Relaxed crystal structures

Y3GaN (Pm-3m), relaxed in PBEsol:
{"group": "Pm-3m", "cell": {"a": 4.693}, "sites": [["Y", "3c", 0, 0.5, 0.5], ["Ga", "1a", 0, 0, 0], ["N", "1b", 0.5, 0.5, 0.5]]}
